Relaxed structures from a DFT study of gaseous SiF2(NHtBu); name: (tert-butylamido)difluorosilicon

They can include metastable forms and fragments. An ion may have rearranged or come apart. Learned potentials proposed many of the starting structures.

The neutral form of SiF2(NHtBu) (4 C, 2 F, 10 H, 1 N and 1 Si atoms, doublet), relaxed in ωB97X-D3(BJ):
18
pbc="F F F"
Si 0.998 -0.631 -2.211
F 0.504 -2.152 -2.351
F 0.799 0.05 -3.651
C 0.794 1.19 0.972
C -0.108 0.148 0.297
C 0.322 -1.263 0.708
C -1.572 0.382 0.689
N -0.001 0.265 -1.167
H 1.847 1.025 0.695
H 0.709 1.137 2.07
H 0.514 2.209 0.658
H 1.373 -1.455 0.429
H -0.308 -2.025 0.225
H 0.243 -1.383 1.798
H -1.904 1.385 0.373
H -2.223 -0.363 0.206
H -1.702 0.311 1.78
H -0.285 1.171 -1.518

The cation of SiF2(NHtBu) (4 C, 2 F, 10 H, 1 N and 1 Si atoms, charge +1, singlet), relaxed in ωB97X-D3(BJ):
18
pbc="F F F"
Si -0.291 -0.195 -2.45
F 0.41 -0.56 -3.776
F -1.756 0.244 -2.632
C 1.001 1.144 0.858
C 0.103 0.009 0.368
C 0.32 -1.273 1.172
C -1.365 0.421 0.363
N 0.521 -0.294 -1.059
H 2.064 0.858 0.821
H 0.756 1.381 1.904
H 0.859 2.055 0.257
H 1.374 -1.594 1.138
H -0.312 -2.093 0.798
H 0.061 -1.093 2.225
H -1.532 1.339 -0.225
H -2.016 -0.384 -0.016
H -1.684 0.636 1.392
H 1.488 -0.603 -1.137

The anion of SiF2(NHtBu) (4 C, 2 F, 10 H, 1 N and 1 Si atoms, charge -1, singlet), relaxed in ωB97X-D3(BJ):
18
pbc="F F F"
Si -0.114 2.668 -0.515
F 1.365 2.242 -1.234
F -1.024 2.33 -1.893
C -0.978 -1.105 1.087
C -0.077 -0.209 0.219
C 1.398 -0.466 0.594
C -0.292 -0.566 -1.258
N -0.444 1.188 0.44
H -0.856 -0.856 2.156
H -2.036 -0.947 0.82
H -0.734 -2.175 0.958
H 1.567 -0.227 1.659
H 2.048 0.185 -0.009
H 1.685 -1.521 0.429
H 0.352 0.05 -1.901
H -1.335 -0.368 -1.549
H -0.061 -1.632 -1.432
H -0.463 1.409 1.428

The neutral form of SiF(NHtBu) (4 C, 1 F, 10 H, 1 N and 1 Si atoms, singlet), relaxed in ωB97X-D3(BJ):
17
pbc="F F F"
Si 2.397 -0.424 -1.203
F 2.507 -0.386 -2.833
C -0.746 1.425 0.123
C -0.127 0.02 0.101
C -1.234 -1.041 0.032
C 0.719 -0.193 1.36
N 0.729 -0.104 -1.087
H -1.339 1.603 -0.789
H 0.042 2.192 0.173
H -1.413 1.548 0.991
H -1.91 -0.962 0.898
H -0.798 -2.051 0.018
H -1.837 -0.915 -0.882
H 0.088 -0.099 2.256
H 1.526 0.554 1.43
H 1.178 -1.194 1.367
H 0.218 0.026 -1.954

The cation of SiF(NHtBu) (4 C, 1 F, 10 H, 1 N and 1 Si atoms, charge +1, doublet), relaxed in ωB97X-D3(BJ):
17
pbc="F F F"
Si 1.765 -0.537 -1.708
F 2.084 -0.715 -3.227
C -0.657 1.484 0.32
C -0.16 0.049 0.141
C -1.248 -0.975 0.47
C 1.109 -0.206 0.954
N 0.234 -0.134 -1.292
H -1.535 1.678 -0.316
H 0.128 2.214 0.067
H -0.958 1.646 1.365
H -1.562 -0.861 1.518
H -0.885 -2.004 0.325
H -2.135 -0.823 -0.164
H 0.926 -0.1 2.034
H 1.903 0.524 0.702
H 1.48 -1.24 0.806
H -0.49 0 -1.994

The anion of SiF(NHtBu) (4 C, 1 F, 10 H, 1 N and 1 Si atoms, charge -1, doublet), relaxed in ωB97X-D3(BJ):
17
pbc="F F F"
Si 0.821 -0.925 -2.54
F 2.4 -0.354 -2.278
C -0.7 1.399 0.613
C -0.143 0.078 0.054
C -1.061 -1.082 0.489
C 1.264 -0.155 0.617
N -0.061 0.172 -1.404
H -1.706 1.599 0.201
H -0.044 2.235 0.323
H -0.783 1.374 1.715
H -1.111 -1.186 1.589
H -0.685 -2.023 0.056
H -2.086 -0.921 0.111
H 1.24 -0.205 1.72
H 1.938 0.656 0.302
H 1.678 -1.097 0.225
H -0.96 0.434 -1.793
